Relaxed point defects in Cd2SnSiP4 (I-4)

Each is one defect in a periodic cell, named by the atoms that it adds and removes. Nearby atoms may have rearranged, and its site needn't be the most stable one. Unless it was free, the lattice is the bulk crystal's, which may come from another functional.

One P vacancy (Cd12P23Si6Sn6, charge +2, atomic moments summing to 0.5 μB), relaxed in r2SCAN+rVV10:
47
Lattice="2.8956 -8.6869 -5.5028 2.8956 8.6869 -5.5028 8.6869 -2.8956 5.5028" pbc="T T T"
Cd 5.847 -2.827 -8.229
P 10.02 -1.268 -6.998
P 7.367 1.321 -7.022
P 4.213 4.485 -6.97
P 7.393 -4.502 -6.905
P 4.249 -1.31 -6.95
Sn 5.836 0.021 -5.551
Sn 5.743 -5.82 -5.502
Cd 2.904 -2.902 -5.485
Cd 14.405 -2.937 -5.469
Cd 8.749 -2.835 -5.459
P 10.327 -4.245 -4.058
P 7.09 4.262 -4.059
P 4.525 7.377 -4.053
P 7.117 -7.303 -4.024
P 4.519 -4.209 -4.033
P 7.081 -1.522 -4.007
P 12.866 -1.548 -4.025
P 4.487 1.514 -4.017
P 10.256 1.595 -4.032
Si 5.488 3.174 -3.054
Cd 8.921 -0.221 -2.898
Si 5.811 -8.66 -2.77
Cd 2.886 -5.764 -2.782
Si 5.816 -2.895 -2.755
Si 11.636 -2.936 -2.768
Cd 8.723 -5.741 -2.745
Cd 2.806 0.004 -2.749
Si 11.567 2.888 -2.728
P 10.253 -7.371 -1.464
P 7.118 -4.177 -1.469
P 4.47 -1.563 -1.541
P 10.194 4.121 -1.459
P 10.327 -1.687 -1.416
P 1.278 1.565 -1.436
Sn 2.882 -2.845 -0.067
Sn 8.685 -8.668 -0.01
Cd 5.779 -5.788 -0.035
Sn 8.696 -2.938 0.012
Cd 11.548 0.023 0.013
Sn 8.651 2.743 -0.003
Cd 5.668 -0.214 0.199
P 9.967 -4.502 1.485
P 7.469 -1.329 1.482
P 10.037 1.324 1.567
Cd 5.823 -2.878 2.788
Si 8.705 0.02 2.804

One Cd vacancy (Cd11P24Si6Sn6, charge -2), relaxed in r2SCAN+rVV10:
47
Lattice="2.8956 -8.6869 -5.5028 2.8956 8.6869 -5.5028 8.6869 -2.8956 5.5028" pbc="T T T"
Cd 5.736 0.088 -10.868
Cd 5.788 -2.88 -8.266
Si 8.685 -0.003 -8.212
P 7.238 1.35 -7.205
P 4.318 4.434 -7.2
P 7.343 -4.518 -6.97
P 10.048 -1.292 -6.951
P 4.19 -1.328 -6.936
Sn 5.839 0.038 -5.599
Cd 8.596 2.822 -5.626
Cd 2.983 2.955 -5.616
Cd 8.692 -2.905 -5.502
Sn 5.752 -5.753 -5.42
Cd 2.959 -2.98 -5.377
Sn 11.637 -0.055 -5.401
P 7.081 -1.544 -4.059
P 4.509 1.569 -4.073
P 10.276 1.62 -4.078
P 7.071 4.215 -4.073
P 4.535 7.343 -4.05
P 7.091 -7.381 -4.024
P 10.282 -4.245 -4.007
P 4.434 -4.35 -3.825
P 12.957 -1.449 -3.784
Si 5.779 -2.897 -2.804
Si 11.606 -2.899 -2.76
Cd 2.902 0.016 -2.76
Cd 8.715 0.01 -2.792
Si 5.783 2.901 -2.772
Cd 8.668 5.776 -2.767
Cd 8.675 -5.822 -2.711
Si 11.579 2.906 -2.716
P 7.101 -4.165 -1.479
P 4.478 -1.603 -1.486
P 10.258 -1.615 -1.479
P 7.124 1.611 -1.494
P 10.271 -7.415 -1.432
P 1.33 1.606 -1.442
P 10.26 4.228 -1.433
Sn 2.842 -2.941 -0.096
Sn 8.688 -2.894 -0.005
Cd 5.797 0 -0.006
Sn 8.685 2.899 0.004
P 10.004 1.302 1.441
P 9.97 -4.455 1.479
P 7.405 -1.321 1.478
Si 8.706 0.004 2.769

One interstitial P atom (Cd12P25Si6Sn6, charge +3), loosely relaxed in r2SCAN+rVV10:
49
Lattice="2.8956 -8.6869 -5.5028 2.8956 8.6869 -5.5028 8.6869 -2.8956 5.5028" pbc="T T T"
Cd 5.778 0.132 -10.869
Cd 5.727 -2.908 -8.247
Si 8.5 0.116 -8.188
P 10.069 -1.112 -7.077
P 4.202 -1.272 -6.984
P 7.27 1.386 -6.901
P 4.284 4.514 -6.929
Sn 5.835 -5.83 -5.596
Cd 8.756 -2.944 -5.596
Sn 5.75 -0.004 -5.495
Cd 2.924 2.915 -5.493
Cd 2.961 -2.838 -5.435
P 4.565 -4.297 -4.076
P 7.147 -1.571 -4.127
P 7.002 4.211 -4.093
P 10.293 -4.179 -4.03
P 12.816 -1.514 -3.953
P 4.479 1.552 -4.023
P 10.267 1.608 -3.983
P 4.444 7.395 -3.977
P 7.126 -7.443 -3.949
Si 5.847 -2.921 -2.86
Cd 2.884 -5.731 -2.755
Cd 2.838 0.02 -2.817
Cd 8.705 -0.041 -2.792
Si 5.762 2.897 -2.793
Cd 8.741 -5.768 -2.745
Si 11.53 -2.859 -2.686
Si 11.627 2.86 -2.695
Cd 8.821 5.165 -2.717
P 4.468 -1.618 -1.614
P 7.276 1.763 -1.575
P 7.081 -4.224 -1.526
P 1.294 1.572 -1.464
P 4.471 4.194 -1.526
P 10.272 -7.298 -1.389
P 10.2 -1.576 -1.394
P 10.441 4.101 -1.252
Cd 5.955 0.045 -0.515
Cd 5.803 -5.773 0.02
Sn 8.615 -2.972 -0.039
Sn 2.904 -2.774 0.008
Sn 8.738 -8.578 0.08
Sn 8.733 2.894 0.126
P 9.927 -4.453 1.489
P 9.95 1.243 1.517
P 7.264 -1.316 1.644
P 5.048 -1.081 1.818
Si 8.654 0.063 2.886

One interstitial Si atom (Cd12P24Si7Sn6, charge +1, atomic moments summing to 0.5 μB), relaxed in r2SCAN+rVV10:
49
Lattice="2.8956 -8.6869 -5.5028 2.8956 8.6869 -5.5028 8.6869 -2.8956 5.5028" pbc="T T T"
Cd 5.998 -2.944 -8.278
Si 8.671 -0.024 -8.222
Cd 5.788 2.844 -8.22
P 4.143 -1.463 -7.109
P 10.004 -1.307 -6.958
P 4.233 4.527 -7.023
P 7.347 1.245 -6.948
Sn 5.749 -5.835 -5.508
Cd 8.606 -2.874 -5.535
Cd 14.429 -2.917 -5.452
Sn 5.735 -0.051 -5.5
Cd 2.969 2.924 -5.548
Cd 8.646 2.851 -5.464
Cd 2.918 -2.952 -5.311
P 7.044 -7.413 -4.054
P 4.518 7.369 -4.069
P 4.53 -4.288 -3.963
P 10.297 -4.252 -4.033
P 7.082 -1.581 -4.008
P 12.856 -1.567 -4.008
P 4.469 1.569 -4.042
P 10.279 1.555 -4.025
P 7.055 4.222 -4.043
Si 11.556 -5.798 -2.84
Cd 8.425 -5.749 -2.761
Cd 8.688 -0.017 -2.767
Si 5.762 2.892 -2.785
Si 5.783 -2.88 -2.732
Si 11.561 -2.838 -2.736
Cd 2.884 0.015 -2.748
P 10.297 -7.271 -1.625
P 7.052 1.553 -1.55
P 10.301 4.258 -1.588
P 4.454 -1.582 -1.491
P 1.282 1.56 -1.46
P 7.038 -4.157 -1.402
P 10.245 -1.57 -1.447
P 4.467 4.121 -1.439
Sn 8.678 2.921 -0.289
Sn 8.707 -8.672 -0.003
Sn 2.902 -2.891 -0.035
Sn 8.689 -2.901 -0.012
Cd 5.79 -0.011 0.012
P 7.392 -1.343 1.443
P 9.937 1.373 1.438
P 9.98 -4.449 1.466
Si 8.691 -5.792 2.701
Cd 5.742 -2.863 2.692
Si 8.691 -0.064 2.733

Cd in place of one P atom (Cd13P23Si6Sn6, charge +3), relaxed in r2SCAN+rVV10:
48
Lattice="2.8956 -8.6869 -5.5028 2.8956 8.6869 -5.5028 8.6869 -2.8956 5.5028" pbc="T T T"
Cd 5.859 -2.819 -8.191
P 10.017 -1.261 -6.991
P 7.363 1.326 -7.024
P 4.216 4.5 -6.974
P 7.39 -4.495 -6.901
P 4.229 -1.314 -6.944
Sn 5.824 0.025 -5.576
Sn 5.747 -5.806 -5.495
Cd 2.902 -2.901 -5.466
Cd 14.432 -2.902 -5.454
Cd 8.76 -2.849 -5.48
P 4.452 1.549 -4.083
P 7.082 4.286 -4.087
P 7.108 -7.304 -4.013
P 10.316 -4.251 -4.035
P 4.519 -4.205 -4.026
P 7.074 -1.516 -4.024
P 12.863 -1.543 -4.018
P 10.258 1.61 -4.048
P 4.518 7.373 -4.038
Si 5.498 3.172 -3.063
Cd 8.989 -0.281 -2.971
Si 5.803 -8.657 -2.762
Cd 2.888 -5.76 -2.779
Si 5.821 -2.891 -2.759
Si 11.639 -2.934 -2.77
Cd 2.821 0.032 -2.777
Cd 8.716 -5.77 -2.725
Si 11.569 2.892 -2.735
Cd 8.684 5.803 -2.707
Cd 7.033 1.496 -1.659
P 4.474 -1.539 -1.561
P 7.116 -4.178 -1.478
P 10.219 4.154 -1.457
P 10.258 -7.372 -1.445
P 10.317 -1.704 -1.415
P 1.301 1.566 -1.435
Sn 2.874 -2.813 -0.082
Cd 11.518 0.039 -0.056
Sn 8.686 -8.674 -0.008
Cd 5.769 -5.775 -0.044
Sn 8.685 -2.949 0.014
Sn 8.828 2.84 0.14
Cd 5.62 -0.289 0.284
P 9.968 -4.493 1.493
P 7.472 -1.354 1.508
P 10.084 1.276 1.617
Si 8.689 0.007 2.827

Cd in place of one P atom (Cd13P23Si6Sn6, charge -4, atomic moments summing to 0.5 μB), relaxed in r2SCAN+rVV10:
48
Lattice="2.8956 -8.6869 -5.5028 2.8956 8.6869 -5.5028 8.6869 -2.8956 5.5028" pbc="T T T"
Cd 5.718 2.827 -8.284
Cd 5.887 -2.733 -8.177
P 7.485 1.358 -7.115
P 4.188 4.588 -7.064
P 7.423 -4.397 -6.998
P 10.087 -1.138 -6.973
P 4.314 -1.19 -6.872
Sn 5.944 -5.812 -5.562
Cd 8.908 -2.883 -5.569
Cd 2.891 -8.34 -5.409
Sn 5.93 0.161 -5.392
Cd 8.625 2.889 -5.378
P 7.34 -7.463 -4.264
P 6.957 -1.914 -4.217
P 4.284 1.708 -4.174
P 4.468 -4.386 -4.086
P 6.951 4.407 -4.137
P 4.5 7.533 -4.087
P 12.664 -1.431 -4.024
P 10.325 -4.176 -3.902
P 9.671 1.611 -3.408
Si 5.645 3.009 -2.959
Si 5.927 -8.599 -2.864
Cd 2.916 -0.094 -2.902
Cd 8.803 -5.934 -2.753
Si 5.778 -3.113 -2.79
Si 11.639 -2.881 -2.675
Cd 8.676 5.828 -2.681
Cd 8.35 -0.668 -2.56
Si 11.334 2.95 -2.624
Cd 7.471 1.772 -1.892
P 4.543 -1.647 -1.598
P 10.414 -7.556 -1.545
P 1.483 1.589 -1.546
P 7.141 -4.343 -1.447
P 10.281 -1.708 -1.376
P 10.328 4.411 -1.269
Cd 6.23 -0.103 -0.344
Cd 11.466 0.153 -0.171
Cd 11.633 -5.855 -0.114
Sn 2.828 -2.726 -0.122
Sn 8.696 -3.012 0.051
Sn 8.727 2.977 0.111
Sn 8.493 -8.215 0.152
P 9.895 -4.668 1.464
P 7.507 -1.365 1.51
P 10.169 1.455 1.506
Si 8.901 0.034 2.662

Si in place of one Cd atom (Cd11P24Si7Sn6, charge +1, atomic moments summing to 0.5 μB), relaxed in r2SCAN+rVV10:
48
Lattice="2.8956 -8.6869 -5.5028 2.8956 8.6869 -5.5028 8.6869 -2.8956 5.5028" pbc="T T T"
Si 5.796 -0.007 -10.949
Cd 5.788 -2.895 -8.293
P 9.909 -1.29 -7.062
P 4.243 -1.324 -6.977
P 7.317 1.324 -6.978
P 4.236 4.491 -7.004
Sn 5.76 -5.821 -5.47
Cd 8.657 -2.914 -5.533
Sn 5.782 -0.004 -5.488
Sn 11.446 0.02 -5.48
Cd 2.928 2.887 -5.496
P 12.983 -1.684 -4.244
P 4.386 7.428 -4.22
P 7.072 -7.382 -4.044
P 4.497 -4.217 -4.037
P 10.29 -4.22 -4.041
P 7.11 -1.559 -4.034
P 4.497 1.559 -3.987
P 10.246 1.717 -3.955
P 7.117 4.211 -3.988
Si 5.7 -8.647 -2.803
Cd 2.871 -5.817 -2.828
Cd 8.68 -5.806 -2.767
Si 5.812 -2.885 -2.769
Si 11.663 -2.946 -2.806
Cd 8.711 0.019 -2.765
Cd 2.892 -0.028 -2.721
Si 5.81 2.887 -2.725
P 10.355 -1.588 -1.557
P 10.194 -7.437 -1.465
P 7.141 -4.177 -1.503
P 4.494 -1.611 -1.477
P 4.414 4.151 -1.495
P 7.171 1.629 -1.446
P 1.182 1.445 -1.335
P 10.384 4.337 -1.301
Sn 8.756 -2.889 -0.072
Cd 5.792 -5.752 -0.031
Cd 11.57 -5.832 -0.03
Sn 2.943 -2.934 -0.016
Cd 5.818 0.005 -0.007
Sn 8.726 2.879 0.091
P 10.02 -4.445 1.442
P 7.402 -1.379 1.427
P 9.986 1.231 1.542
Si 8.744 -5.703 2.79
Cd 5.803 -2.869 2.776
Si 8.596 -0.07 2.796
